Relaxed structures from a DFT study of interstitial H in amorphous Ga-Zn oxide (Ga:Zn = 1:2)

They can include metastable forms and reference structures, such as a clean host or a free molecule. Learned potentials proposed many of the starting structures, and made any amorphous part.

A periodic cell (Ga24HO84Zn48, charge -1), relaxed in HSE06:
157
Lattice="12.5606 0 0 0 12.5606 0 0 0 12.5606" pbc="T T T"
O 4.498 5.871 0.246
Zn 7.956 7.272 0.245
Zn 3.867 9.999 0.333
Zn 5.188 0.136 0.408
Zn 1.33 4.15 0.421
O 2.016 10.715 0.464
O 12.003 3.784 0.56
Ga 6.008 4.879 0.732
O 9.582 8.009 0.912
Ga 8.144 11.555 1.021
O 0.213 0.334 1.056
O 3.569 0.991 1.113
Zn 0.978 9.28 1.287
Ga 11.322 11.759 1.392
O 6.729 0.095 1.461
Zn 2.91 6.424 1.474
Zn 12.494 2.119 1.637
O 3.803 8.145 1.593
O 11.635 9.941 1.579
Ga 3.595 2.752 1.717
O 6.902 6.235 1.659
Zn 2.179 12.263 1.69
O 5.487 3.51 1.825
O 7.377 10.064 1.768
O 9.617 12.167 1.931
Zn 5.72 7.839 1.954
O 1.647 3.031 2.136
O 4.253 10.792 2.106
Zn 11.156 4.515 2.193
H 7.973 2.073 2.476
Zn 10.26 7.271 2.453
Ga 5.925 10.622 2.775
O 11.21 2.665 2.913
O 2.078 5.74 3.032
O 1.215 8.78 3.106
Zn 3.137 9.317 3.082
Zn 6.788 0.975 3.189
O 9.316 4.628 3.206
O 11.61 6.183 3.173
Zn 9.252 2.605 3.266
Zn 8.133 9.221 3.319
Zn 7.822 5.854 3.377
Zn 12.018 9.731 3.487
O 3.735 3.285 3.554
O 6.044 8.872 3.604
O 11.834 11.721 3.572
O 2.283 12.293 3.639
Ga 5.525 3.667 3.716
Ga 2.068 4.034 3.681
O 8.832 7.527 3.794
Zn 0.783 6.983 3.869
Zn 9.886 12.088 4.035
O 6.042 11.863 4.125
O 6.323 5.16 4.425
O 6.07 2.143 4.493
O 8.716 10.63 4.502
Zn 3.973 11.824 4.543
Ga 0.758 12.149 4.601
Zn 10.334 5.434 4.715
O 9.704 1.345 4.802
Zn 11.595 2.317 4.764
O 3.577 9.872 4.863
O 11.3 9 5.041
O 1.443 3.581 5.287
Zn 5.1 8.76 5.368
Zn 9.492 8.404 5.524
O 0.311 1.091 5.552
O 11.272 4.002 5.609
Zn 7.234 11.199 5.623
O 4.435 6.979 5.705
O 0.95 6.779 5.775
O 0.983 10.799 5.913
Zn 0.403 4.961 6.076
Ga 5.853 5.937 6.063
Zn 5.231 1.704 6.212
O 9.993 6.611 6.2
O 4.364 12.494 6.313
Zn 8.73 1.489 6.416
Zn 2.422 9.677 6.391
Ga 11.965 9.993 6.402
Zn 1.888 2.02 6.461
Zn 2.709 6.823 6.607
O 5.907 10.052 6.711
O 11.025 11.546 6.759
O 7.136 7.02 6.876
O 6.988 2.02 7.134
O 3.637 2.484 7.051
O 8.687 4.323 7.12
O 8.861 9.374 7.088
O 8.18 12.23 7.086
Zn 11.832 0.688 7.263
O 5.526 4.542 7.251
Zn 10.59 3.898 7.421
Zn 11.45 7.037 7.511
Ga 8.661 6.145 7.555
Ga 9.446 11.024 7.559
Ga 4.937 11.39 7.615
O 2.965 8.479 7.663
O 2.534 5.203 7.831
Zn 7.143 8.916 7.8
O 10.379 1.956 7.878
Ga 7.113 3.733 7.937
O 12.147 5.172 7.911
O 11.95 8.901 7.875
Ga 3.897 3.978 8.042
O 0.992 1.077 8.115
Zn 7.388 0.854 8.769
O 9.897 6.763 8.76
Ga 1.078 5.272 8.991
O 3.574 11.414 8.988
O 6.09 12.001 8.962
O 7.398 5.411 9.082
Zn 1.758 12.111 9.126
O 10.157 10.925 9.281
Zn 3.037 7.902 9.442
Zn 6.273 6.848 9.547
Ga 11.582 9.719 9.485
O 7.256 2.837 9.574
O 6.675 8.702 9.621
Ga 10.053 2.004 9.75
Zn 0.809 2.174 9.695
O 4.097 3.689 9.838
O 1.31 6.933 9.764
O 0.564 10.672 9.903
O 8.872 0.673 10.117
O 4.45 6.627 10.186
O 0.901 3.98 10.277
Ga 4.799 12.026 10.257
O 9.763 3.728 10.354
Ga 10.113 6.887 10.54
O 11.648 1.78 10.631
Zn 5.651 2.832 10.647
Ga 8.084 4.507 10.604
O 10.679 8.665 10.694
O 1.697 0.703 10.808
Ga 9.551 11.694 10.844
O 4.862 1.091 11.152
Zn 11.533 4.009 11.233
Zn 3.512 4.928 11.214
Zn 6.712 9.765 11.235
O 11.559 6.004 11.267
O 3.301 8.772 11.297
Zn 1.585 9.843 11.275
O 8.63 6.184 11.373
Ga 0.611 6.832 11.465
Zn 12.51 0.24 11.572
Zn 3.043 1.654 11.708
O 6.696 4.116 11.806
Ga 4.575 7.504 11.831
O 5.161 11.024 11.758
O 8.194 10.959 11.826
O 10.995 11.621 11.995
O 0.411 8.478 12.205
O 1.893 5.904 12.397
O 6.174 8.223 12.443
O 3.142 3.398 12.531
Zn 10.944 9.017 12.556

A periodic cell (Ga24HO84Zn48, charge +1), relaxed in r2SCAN:
157
Lattice="12.5606 0 0 0 12.5606 0 0 0 12.5606" pbc="T T T"
O 4.487 5.912 0.218
Zn 7.919 7.309 0.23
Zn 5.265 0.235 0.444
Zn 1.334 4.157 0.4
Zn 3.903 10.02 0.375
O 2.031 10.688 0.445
O 12.01 3.788 0.573
Ga 5.982 4.892 0.712
Ga 8.085 11.687 0.949
O 0.238 0.321 1.01
O 9.428 8.254 1.016
O 3.6 1 1.149
Zn 0.969 9.252 1.259
Ga 11.327 11.763 1.314
O 6.877 0.444 1.415
Zn 2.893 6.463 1.407
Zn 2.169 12.3 1.47
Zn 12.489 2.109 1.557
O 6.895 6.226 1.648
O 3.769 8.191 1.578
O 11.635 9.953 1.575
Ga 3.61 2.769 1.708
O 7.259 10.22 1.692
O 9.624 12.185 1.826
O 5.446 3.549 1.85
Zn 5.653 7.758 1.952
O 1.664 3.015 2.163
Zn 11.173 4.523 2.171
O 4.196 10.846 2.215
Zn 10.312 7.289 2.328
Zn 8.278 9.12 2.885
Ga 5.871 10.492 2.852
O 11.307 2.646 2.975
O 2.123 5.784 3.008
O 11.605 6.205 3.116
O 1.18 8.807 3.092
Zn 3.1 9.277 3.085
O 9.306 4.593 3.157
Zn 6.876 0.809 3.289
Zn 7.793 5.859 3.371
Zn 11.96 9.726 3.471
Zn 9.447 2.755 3.562
O 3.734 3.177 3.641
O 6.032 8.771 3.584
O 11.774 11.757 3.557
H 2.364 0.935 3.666
Ga 5.529 3.635 3.743
Ga 2.133 4.096 3.663
O 8.859 7.474 3.699
O 2.235 12.532 3.671
Zn 0.793 7.013 3.835
Zn 9.768 11.962 3.839
O 8.782 1.126 4.2
O 6.087 11.755 4.182
O 8.751 10.399 4.32
O 6.148 2.102 4.51
O 6.339 5.123 4.451
Zn 4.081 11.737 4.583
Zn 12.173 2.696 4.663
Zn 10.296 5.611 4.676
Ga 0.608 12.179 4.659
O 3.531 9.878 4.851
O 11.299 9.003 5.043
O 1.325 3.616 5.211
Zn 9.402 8.542 5.395
Zn 5.069 8.735 5.37
O 11.176 4.095 5.525
O 0.315 1.152 5.588
O 4.384 6.958 5.639
Zn 7.346 10.921 5.604
O 0.95 6.839 5.731
Zn 7.976 1.413 5.89
O 0.97 10.821 5.869
Zn 0.345 5.067 6.079
Ga 5.823 5.961 6.059
Zn 5.081 1.734 6.208
O 9.916 6.747 6.169
O 4.256 12.517 6.327
Zn 2.392 9.697 6.407
Ga 11.933 10.025 6.395
Zn 1.856 1.984 6.581
Zn 2.692 6.847 6.593
O 5.848 10.039 6.7
O 11.012 11.621 6.675
O 7.069 7.074 6.899
O 8.123 12.302 6.934
O 3.559 2.599 6.989
O 8.623 4.371 7.05
O 8.718 9.555 6.965
O 6.775 2.066 7.178
Zn 11.787 0.748 7.308
Zn 10.521 3.893 7.349
O 5.481 4.609 7.293
Ga 8.626 6.196 7.522
Zn 11.38 7.116 7.493
Ga 9.425 11.161 7.513
O 2.972 8.498 7.646
Ga 4.943 11.413 7.616
O 2.463 5.231 7.809
Zn 7.114 8.96 7.844
Ga 7.085 3.792 7.947
O 12.075 5.247 7.872
O 11.944 8.958 7.881
O 10.55 2.07 7.98
Ga 3.853 4.044 8.06
O 0.986 1.067 8.153
Zn 7.411 0.908 8.74
O 9.84 6.853 8.74
Ga 1.002 5.311 8.974
O 3.608 11.418 9.02
O 6.125 12.02 8.951
O 7.412 5.444 9.09
Zn 1.815 12.133 9.135
O 10.142 10.976 9.219
Zn 3.004 7.923 9.425
Zn 6.242 6.859 9.481
Ga 11.566 9.772 9.495
O 7.283 2.874 9.562
O 6.63 8.719 9.649
Zn 0.76 2.184 9.732
O 1.265 6.976 9.74
Ga 10.101 2.045 9.787
O 4.041 3.661 9.845
O 0.533 10.763 9.947
O 8.882 0.713 10.071
O 4.418 6.618 10.134
O 0.831 4.011 10.267
Ga 4.85 12.04 10.284
O 9.771 3.758 10.412
Ga 10.086 6.93 10.52
Zn 5.665 2.857 10.612
Ga 8.09 4.536 10.62
O 11.656 1.736 10.729
O 10.621 8.721 10.688
O 1.741 0.714 10.814
Ga 9.535 11.727 10.798
O 4.904 1.126 11.163
Zn 11.522 4.072 11.246
Zn 3.498 4.964 11.188
Zn 1.617 9.846 11.231
O 11.518 6.059 11.302
O 3.321 8.808 11.263
Zn 6.709 9.789 11.257
O 8.64 6.216 11.413
Ga 0.584 6.875 11.45
Zn 12.543 0.115 11.462
Zn 3.084 1.741 11.612
O 6.675 4.133 11.792
Ga 4.596 7.531 11.76
O 8.163 11.023 11.782
O 5.188 11.084 11.838
O 10.997 11.532 11.943
O 0.382 8.534 12.162
O 1.868 5.919 12.365
O 3.143 3.429 12.532
O 6.155 8.253 12.457
Zn 10.871 9.148 12.522

A periodic cell (Ga24HO84Zn48, charge +1), relaxed in HSE06:
157
Lattice="12.5606 0 0 0 12.5606 0 0 0 12.5606" pbc="T T T"
O 4.494 5.91 0.212
Zn 7.92 7.3 0.228
Zn 5.27 0.242 0.432
Zn 1.336 4.162 0.424
Zn 3.896 10.027 0.358
O 2.026 10.694 0.441
O 12.013 3.788 0.582
Ga 5.981 4.887 0.711
Ga 8.081 11.69 0.948
O 0.222 0.324 1.024
O 9.431 8.231 1.016
O 3.599 1 1.143
Zn 0.956 9.273 1.255
Ga 11.313 11.756 1.285
O 6.875 0.443 1.414
Zn 2.901 6.46 1.4
Zn 2.164 12.302 1.473
Zn 12.484 2.113 1.575
O 6.888 6.221 1.643
O 3.77 8.187 1.562
O 11.625 9.959 1.571
Ga 3.609 2.764 1.707
O 7.26 10.228 1.694
O 5.446 3.548 1.848
O 9.624 12.188 1.813
Zn 5.652 7.763 1.936
O 1.666 3.005 2.171
Zn 11.168 4.521 2.174
O 4.194 10.838 2.2
Zn 10.284 7.28 2.358
Ga 5.865 10.498 2.841
Zn 8.257 9.129 2.909
O 11.308 2.651 2.99
O 2.12 5.765 2.986
O 11.6 6.2 3.114
O 1.184 8.806 3.08
Zn 3.104 9.281 3.071
O 9.299 4.595 3.155
Zn 6.87 0.804 3.293
Zn 7.782 5.852 3.366
Zn 9.444 2.749 3.533
Zn 11.989 9.746 3.476
O 3.737 3.185 3.626
O 6.026 8.779 3.568
O 11.776 11.756 3.574
H 2.356 0.925 3.67
Ga 5.529 3.631 3.737
Ga 2.137 4.09 3.662
O 8.837 7.476 3.707
O 2.224 12.527 3.677
Zn 0.799 7.004 3.813
Zn 9.769 11.967 3.824
O 8.771 1.131 4.191
O 6.078 11.75 4.173
O 8.746 10.412 4.319
O 6.138 2.104 4.503
O 6.333 5.114 4.453
Zn 4.086 11.729 4.6
Zn 12.181 2.702 4.675
Zn 10.301 5.601 4.681
Ga 0.604 12.18 4.671
O 3.531 9.873 4.843
O 11.294 9.018 5.038
O 1.334 3.616 5.206
Zn 9.409 8.54 5.398
Zn 5.068 8.736 5.362
O 11.189 4.1 5.533
O 0.32 1.153 5.592
O 4.401 6.957 5.642
Zn 7.347 10.925 5.607
O 0.978 6.827 5.702
Zn 7.985 1.407 5.893
O 0.96 10.813 5.867
Zn 0.36 5.071 6.08
Ga 5.828 5.951 6.062
Zn 5.088 1.744 6.216
O 9.909 6.743 6.17
O 4.266 12.524 6.331
Zn 2.383 9.68 6.388
Ga 11.923 10.027 6.396
Zn 1.865 1.98 6.593
Zn 2.704 6.839 6.589
O 5.839 10.047 6.701
O 11.017 11.62 6.702
O 7.066 7.062 6.91
O 8.133 12.301 6.934
O 3.565 2.606 6.998
O 8.712 9.564 6.958
O 8.626 4.374 7.062
O 6.788 2.073 7.174
Zn 11.793 0.754 7.312
O 5.488 4.606 7.298
Zn 10.528 3.901 7.351
Ga 8.622 6.193 7.523
Zn 11.363 7.116 7.501
Ga 9.425 11.156 7.518
O 2.961 8.492 7.64
Ga 4.944 11.423 7.618
O 2.472 5.23 7.816
Zn 7.107 8.962 7.835
O 12.088 5.262 7.867
O 11.924 8.959 7.877
O 10.567 2.084 7.992
Ga 7.091 3.792 7.953
Ga 3.861 4.047 8.067
O 0.991 1.066 8.157
Zn 7.411 0.913 8.739
O 9.832 6.841 8.744
O 6.122 12.03 8.948
Ga 1.008 5.318 8.971
O 3.612 11.439 9.017
O 7.409 5.434 9.1
O 10.125 10.955 9.226
Zn 1.804 12.127 9.156
Zn 3.012 7.914 9.419
Zn 6.249 6.862 9.486
Ga 11.562 9.768 9.493
O 7.28 2.869 9.561
O 6.648 8.719 9.644
Zn 0.758 2.189 9.727
O 1.274 6.972 9.749
Ga 10.097 2.055 9.789
O 4.051 3.671 9.85
O 0.54 10.732 9.931
O 8.898 0.71 10.057
O 4.428 6.627 10.141
O 0.836 4.017 10.251
Ga 4.852 12.047 10.278
O 9.762 3.755 10.428
Ga 10.089 6.923 10.518
Zn 5.67 2.862 10.617
Ga 8.09 4.536 10.626
O 11.652 1.774 10.734
O 10.633 8.709 10.688
O 1.73 0.728 10.82
Ga 9.533 11.727 10.794
O 4.902 1.127 11.158
Zn 3.493 4.964 11.193
Zn 1.6 9.827 11.239
Zn 11.527 4.062 11.251
O 11.521 6.053 11.294
O 3.32 8.807 11.262
Zn 6.71 9.791 11.252
O 8.643 6.216 11.408
Ga 0.585 6.861 11.45
Zn 12.533 0.173 11.49
Zn 3.09 1.74 11.616
O 6.688 4.125 11.804
Ga 4.591 7.534 11.764
O 8.164 11.034 11.782
O 5.188 11.09 11.824
O 10.999 11.564 11.928
O 0.378 8.511 12.175
O 1.868 5.912 12.366
O 6.155 8.249 12.449
O 3.139 3.426 12.542
Zn 10.875 9.1 12.533

A periodic cell (Ga24HO84Zn48, charge +1), relaxed in r2SCAN:
157
Lattice="12.5606 0 0 0 12.5606 0 0 0 12.5606" pbc="T T T"
O 4.556 5.934 0.002
O 3.072 3.472 0.09
Zn 7.908 7.292 0.2
Zn 3.958 9.96 0.329
O 2.096 10.711 0.426
Zn 5.206 0.222 0.53
O 12.075 3.782 0.639
Ga 5.96 4.87 0.654
Zn 1.354 4.419 0.762
Zn 2.953 6.668 1.047
O 9.434 8.203 0.974
Ga 8.098 11.72 0.96
O 0.266 0.339 1.107
O 3.593 1.089 1.257
Zn 0.968 9.4 1.288
O 6.859 0.437 1.444
Ga 11.333 11.805 1.373
O 6.862 6.212 1.628
O 3.796 8.266 1.615
O 11.612 9.974 1.587
Zn 0.102 2.139 1.693
O 7.3 10.251 1.718
Zn 2.258 12.252 1.667
O 5.504 3.517 1.817
Ga 3.546 2.877 1.857
Zn 5.67 7.799 1.9
O 9.622 12.228 1.857
O 4.28 10.901 2.117
Zn 11.16 4.459 2.192
O 1.817 5.767 2.313
Zn 10.282 7.276 2.316
O 1.682 3.096 2.409
Ga 5.896 10.559 2.866
Zn 8.217 9.125 2.957
O 11.379 2.588 3.078
O 11.555 6.193 3.126
O 1.175 8.9 3.125
Zn 3.104 9.402 3.066
O 9.347 4.549 3.174
Zn 6.812 0.85 3.301
Zn 7.863 5.865 3.295
Zn 0.757 7.049 3.427
Zn 11.904 9.742 3.498
Zn 9.525 2.704 3.605
O 3.787 3.831 3.607
O 6.094 8.812 3.554
O 11.737 11.75 3.602
O 2.256 12.234 3.616
Ga 5.604 3.771 3.681
Ga 2.129 4.571 3.721
O 8.872 7.494 3.709
Zn 9.748 11.97 3.861
O 8.723 1.127 4.229
O 6.017 11.797 4.249
O 5.937 2.133 4.404
O 8.734 10.414 4.38
O 6.55 5.107 4.501
Zn 3.954 11.837 4.51
Ga 0.719 12.122 4.562
Zn 12.382 2.548 4.706
Zn 10.325 5.552 4.698
O 3.623 9.891 4.837
O 1.581 6.129 4.952
O 11.333 8.928 5.075
O 1.499 3.555 5.214
Zn 5.145 8.772 5.332
Zn 9.413 8.523 5.419
O 11.329 4.043 5.473
O 4.532 6.967 5.539
Zn 7.33 10.964 5.638
O 0.521 1.03 5.658
H 2.281 3.218 5.741
Zn 8.019 1.365 5.947
O 0.968 10.795 5.896
Zn 0.422 5.04 6.049
Ga 5.899 5.925 6.044
Zn 5.033 1.833 6.111
O 9.859 6.687 6.178
Zn 2.405 9.665 6.298
O 4.013 0.014 6.39
Zn 2.82 6.737 6.395
Ga 11.933 10.034 6.399
O 5.822 10.099 6.74
O 10.996 11.606 6.694
Zn 2.282 1.058 6.837
O 3.409 2.644 6.817
O 8.642 4.279 7.037
O 8.719 9.538 6.989
O 8.141 12.286 7.019
O 6.717 2.024 7.105
O 7.025 7.027 7.071
Zn 10.563 3.842 7.249
O 5.465 4.545 7.235
Zn 11.882 0.702 7.266
O 2.796 8.338 7.481
Ga 8.619 6.097 7.562
Zn 11.259 7.14 7.552
Ga 9.448 11.131 7.57
Ga 4.862 11.446 7.635
O 2.459 5.246 7.705
O 12.114 5.363 7.73
Ga 7.069 3.716 7.934
O 11.883 8.929 7.859
Zn 7.125 9.061 7.911
O 10.685 2.064 7.955
Ga 3.813 4.021 8.007
O 1.026 0.801 8.272
Zn 7.416 0.879 8.76
O 9.79 6.803 8.788
Ga 1.007 5.351 8.893
O 6.051 12.085 8.94
O 7.419 5.328 9.078
O 3.587 11.38 9.065
Zn 6.244 6.827 9.164
Zn 2.96 7.872 9.307
O 10.152 10.884 9.272
Zn 1.752 11.932 9.381
O 7.228 2.764 9.53
Ga 11.567 9.668 9.519
O 1.17 7.039 9.637
Zn 0.867 2.137 9.693
Ga 10.167 2.059 9.747
O 6.625 8.694 9.675
O 4.021 3.641 9.782
O 4.454 6.641 9.86
O 8.982 0.692 10.001
O 0.573 10.518 9.982
O 0.864 3.986 10.079
Ga 4.822 12.061 10.322
O 9.781 3.742 10.392
Zn 5.617 2.81 10.615
Ga 8.091 4.472 10.629
Ga 10.087 6.828 10.568
O 11.716 1.853 10.741
O 10.672 8.61 10.732
Ga 9.604 11.743 10.823
O 1.741 0.712 10.903
O 4.824 1.124 11.227
Zn 3.369 4.841 11.155
O 3.375 8.725 11.207
Zn 11.631 3.955 11.271
O 11.546 5.95 11.269
Zn 1.661 9.702 11.299
Zn 6.758 9.82 11.259
O 8.634 6.135 11.443
Ga 0.562 6.854 11.374
Ga 4.772 7.497 11.47
Zn 12.55 0.302 11.644
O 6.678 4.051 11.771
O 5.226 11.08 11.833
O 8.202 11.065 11.788
Zn 3.021 1.708 11.862
O 11.05 11.629 11.976
O 1.931 5.89 12.106
O 0.41 8.428 12.283
O 6.18 8.263 12.421
Zn 10.917 9.076 12.559

A periodic cell (Ga24HO84Zn48, charge +1), relaxed in HSE06:
157
Lattice="12.5606 0 0 0 12.5606 0 0 0 12.5606" pbc="T T T"
O 4.556 5.928 -0.001
Zn 10.917 9.04 0.002
O 3.061 3.464 0.096
Zn 7.908 7.281 0.196
Zn 3.947 9.966 0.323
O 2.086 10.708 0.435
Zn 5.219 0.243 0.512
O 12.07 3.784 0.642
Ga 5.96 4.865 0.651
Zn 1.348 4.417 0.77
O 9.443 8.172 0.961
Ga 8.094 11.722 0.963
O 0.246 0.343 1.112
Zn 2.954 6.653 1.053
O 3.595 1.09 1.254
Zn 0.946 9.405 1.283
Ga 11.32 11.801 1.341
O 6.857 0.434 1.449
O 6.856 6.208 1.622
O 3.794 8.255 1.608
O 11.598 9.98 1.583
Zn 0.092 2.143 1.701
O 7.299 10.256 1.724
Zn 2.265 12.25 1.677
O 5.508 3.517 1.81
O 9.622 12.233 1.846
Ga 3.539 2.876 1.852
Zn 5.667 7.801 1.888
O 4.27 10.889 2.116
Zn 11.157 4.463 2.193
O 1.811 5.759 2.314
Zn 10.255 7.276 2.343
O 1.68 3.091 2.413
Ga 5.887 10.565 2.856
Zn 8.187 9.138 2.996
O 11.379 2.596 3.087
O 11.548 6.193 3.125
O 1.171 8.888 3.113
Zn 3.101 9.396 3.056
O 9.339 4.551 3.171
Zn 6.804 0.848 3.311
Zn 7.849 5.859 3.293
Zn 0.754 7.037 3.431
O 6.085 8.82 3.543
Zn 11.929 9.763 3.503
Zn 9.522 2.699 3.574
O 3.787 3.85 3.571
O 11.738 11.752 3.621
O 2.248 12.231 3.625
Ga 5.596 3.767 3.671
Ga 2.131 4.569 3.717
O 8.849 7.495 3.717
Zn 9.749 11.977 3.846
O 8.714 1.137 4.226
O 6.009 11.792 4.241
O 5.907 2.134 4.392
O 8.729 10.434 4.384
O 6.534 5.101 4.497
Zn 3.948 11.827 4.519
Ga 0.717 12.126 4.574
Zn 12.391 2.555 4.71
Zn 10.333 5.536 4.699
O 3.616 9.881 4.832
O 1.591 6.119 4.947
O 11.33 8.943 5.072
O 1.521 3.55 5.21
Zn 5.138 8.773 5.324
Zn 9.424 8.514 5.425
O 11.346 4.044 5.483
O 4.549 6.967 5.556
Zn 7.327 10.972 5.641
O 0.521 1.033 5.661
H 2.298 3.219 5.739
O 0.957 10.791 5.894
Zn 8.053 1.358 5.963
Ga 5.909 5.917 6.049
Zn 5.044 1.838 6.117
Zn 0.445 5.026 6.055
O 9.865 6.678 6.178
Zn 2.394 9.658 6.286
O 4.017 0.016 6.394
Zn 2.832 6.729 6.393
Ga 11.925 10.036 6.4
O 5.815 10.107 6.741
O 11.002 11.604 6.725
Zn 2.29 1.07 6.843
O 3.418 2.651 6.821
O 8.65 4.28 7.044
O 8.722 9.542 6.982
O 8.15 12.281 7.023
O 6.735 2.032 7.095
O 7.036 7.015 7.069
O 5.473 4.54 7.236
Zn 11.892 0.705 7.276
Zn 10.573 3.847 7.253
O 2.778 8.334 7.471
Ga 8.624 6.093 7.559
Zn 11.258 7.138 7.556
Ga 9.45 11.123 7.576
Ga 4.862 11.454 7.637
O 2.468 5.243 7.708
O 12.136 5.374 7.726
Ga 7.077 3.717 7.935
O 11.873 8.934 7.859
Zn 7.122 9.064 7.896
O 10.691 2.071 7.962
Ga 3.822 4.024 8.009
O 1.037 0.804 8.273
Zn 7.414 0.882 8.762
O 9.795 6.783 8.787
Ga 1.016 5.355 8.893
O 6.044 12.093 8.937
O 7.422 5.322 9.079
O 3.59 11.394 9.063
Zn 6.273 6.84 9.182
Zn 2.972 7.866 9.295
O 10.138 10.871 9.28
Zn 1.747 11.935 9.392
O 7.223 2.761 9.523
Ga 11.566 9.671 9.517
O 1.188 7.03 9.648
Zn 0.864 2.138 9.697
Ga 10.164 2.061 9.748
O 6.662 8.703 9.669
O 4.028 3.653 9.782
O 4.478 6.668 9.86
O 8.99 0.691 9.991
O 0.576 10.506 9.977
O 0.869 3.99 10.069
Ga 4.822 12.064 10.317
O 9.771 3.732 10.406
Zn 5.621 2.818 10.612
Ga 8.094 4.476 10.631
Ga 10.091 6.827 10.562
O 11.713 1.867 10.736
O 10.683 8.602 10.724
Ga 9.595 11.744 10.821
O 1.734 0.721 10.907
O 4.825 1.125 11.218
Zn 3.358 4.828 11.168
O 3.371 8.726 11.211
Zn 11.625 3.957 11.274
O 11.548 5.951 11.259
Zn 1.647 9.69 11.31
Zn 6.755 9.822 11.259
O 8.636 6.139 11.428
Ga 0.564 6.845 11.373
Ga 4.758 7.497 11.481
Zn 12.541 0.332 11.655
O 6.689 4.051 11.775
O 5.22 11.086 11.824
O 8.197 11.079 11.792
Zn 3.028 1.699 11.865
O 11.043 11.65 11.963
O 1.926 5.885 12.112
O 0.404 8.411 12.287
O 6.177 8.255 12.41

A periodic cell (Ga24HO84Zn48, charge +1), relaxed in r2SCAN:
157
Lattice="12.5606 0 0 0 12.5606 0 0 0 12.5606" pbc="T T T"
O 4.459 5.894 0.304
Zn 7.954 7.299 0.263
Zn 11.934 1.976 0.387
O 11.927 3.861 0.436
Zn 1.33 4.158 0.437
Zn 3.882 10.105 0.385
Zn 5.25 0.234 0.486
O 2.01 10.793 0.456
Ga 5.987 4.898 0.747
O 0.159 0.346 0.948
O 9.49 8.207 1.017
Ga 8.102 11.689 0.966
O 3.577 1.034 1.137
Zn 0.965 9.326 1.258
O 6.879 0.434 1.429
Ga 11.343 11.759 1.445
Zn 2.867 6.495 1.49
O 3.805 8.219 1.52
O 11.632 9.935 1.635
Ga 3.603 2.799 1.731
O 6.926 6.221 1.67
O 7.314 10.217 1.732
Zn 2.12 12.365 1.671
O 5.47 3.527 1.855
O 9.623 12.219 1.857
Zn 5.693 7.788 1.97
O 1.73 3.223 2.136
Zn 11.206 4.466 2.154
O 4.269 10.845 2.192
Zn 10.391 7.28 2.351
H 0.16 2.639 2.518
O 11.777 2.639 2.83
Zn 8.311 9.123 2.943
Ga 5.917 10.517 2.885
O 9.411 4.568 3.103
O 11.688 6.165 3.143
O 1.213 8.825 3.082
Zn 3.113 9.355 3.069
O 2.258 5.922 3.188
Zn 6.917 0.828 3.293
Zn 7.894 5.851 3.358
Zn 11.997 9.731 3.522
O 6.093 8.78 3.598
O 11.778 11.765 3.573
O 2.248 12.314 3.613
O 3.781 3.242 3.684
Ga 5.572 3.647 3.749
Ga 2.201 4.179 3.678
O 8.931 7.478 3.713
Zn 0.828 7.072 3.917
Zn 9.785 11.989 3.894
Zn 9.486 2.918 4.037
O 6.075 11.795 4.202
O 8.835 1.169 4.252
O 6.436 5.117 4.444
O 8.767 10.421 4.371
O 6.202 2.119 4.53
Zn 3.947 11.815 4.512
Ga 0.732 12.16 4.587
Zn 12.243 2.627 4.728
Zn 10.474 5.547 4.682
O 3.589 9.862 4.861
O 11.335 8.974 5.08
O 1.273 3.68 5.157
O 10.778 3.678 5.365
Zn 9.442 8.484 5.432
Zn 5.124 8.757 5.362
O 0.39 1.09 5.63
Zn 7.328 10.943 5.595
O 4.465 6.976 5.688
O 0.988 6.963 5.837
Zn 7.931 1.375 5.909
O 0.989 10.829 5.912
Ga 5.909 5.961 6.043
Zn 5.082 1.706 6.179
Zn 0.815 5.111 6.247
O 10.015 6.649 6.151
O 4.238 12.495 6.331
Zn 2.445 9.74 6.412
Ga 11.967 10.03 6.414
Zn 1.936 1.778 6.627
Zn 2.788 6.976 6.623
O 5.905 10.03 6.725
O 11.006 11.611 6.66
O 7.192 7.058 6.829
O 3.554 2.606 6.928
O 8.803 9.482 7.017
O 8.127 12.28 6.958
O 8.659 4.312 7.111
O 6.755 2.041 7.216
Zn 11.821 0.686 7.321
Zn 10.571 3.814 7.324
O 5.504 4.601 7.254
Zn 11.472 7.103 7.433
Ga 8.691 6.149 7.518
Ga 9.432 11.129 7.504
Ga 4.971 11.405 7.61
O 3.024 8.572 7.713
O 2.429 5.214 7.752
O 12.131 5.167 7.756
Zn 7.157 8.905 7.84
O 11.979 8.957 7.909
Ga 7.081 3.778 7.961
Ga 3.867 4.043 8.003
O 0.994 1.014 8.219
O 10.77 2.087 8.177
O 9.936 6.785 8.715
Zn 7.428 0.907 8.778
Ga 0.993 5.271 8.995
O 3.647 11.395 9.034
O 6.143 12.023 8.954
O 7.412 5.454 9.08
Zn 1.887 12.122 9.142
O 10.184 11.043 9.209
Zn 3.066 7.915 9.466
Ga 11.553 9.784 9.495
O 7.282 2.881 9.591
Zn 6.285 6.86 9.634
O 6.699 8.709 9.661
Zn 0.676 2.089 9.825
O 4.062 3.698 9.782
O 1.334 6.902 9.779
Ga 10.133 2.017 9.915
O 0.522 10.788 9.996
O 8.887 0.707 10.127
O 0.681 3.956 10.233
O 4.446 6.631 10.253
Ga 4.883 12.045 10.294
O 9.751 3.724 10.506
Ga 10.032 7.028 10.493
Zn 5.636 2.846 10.613
Ga 8.065 4.535 10.618
O 10.537 8.799 10.675
O 1.727 0.676 10.837
Ga 9.536 11.69 10.82
O 11.612 1.566 10.997
Zn 11.461 4.331 11.136
O 4.896 1.126 11.173
Zn 3.619 4.935 11.22
Zn 1.666 9.859 11.246
O 11.501 6.227 11.29
O 3.326 8.833 11.275
Zn 6.706 9.772 11.279
O 8.613 6.244 11.371
Ga 0.61 6.938 11.486
Zn 0.091 12.296 11.45
Zn 3.059 1.654 11.72
O 6.622 4.184 11.774
O 8.145 11.021 11.796
O 5.206 11.088 11.844
Ga 4.545 7.554 11.909
O 10.955 11.396 12.003
O 0.375 8.615 12.138
O 3.147 3.426 12.482
O 1.786 5.96 12.494
O 6.182 8.233 12.478
Zn 10.842 9.233 12.523
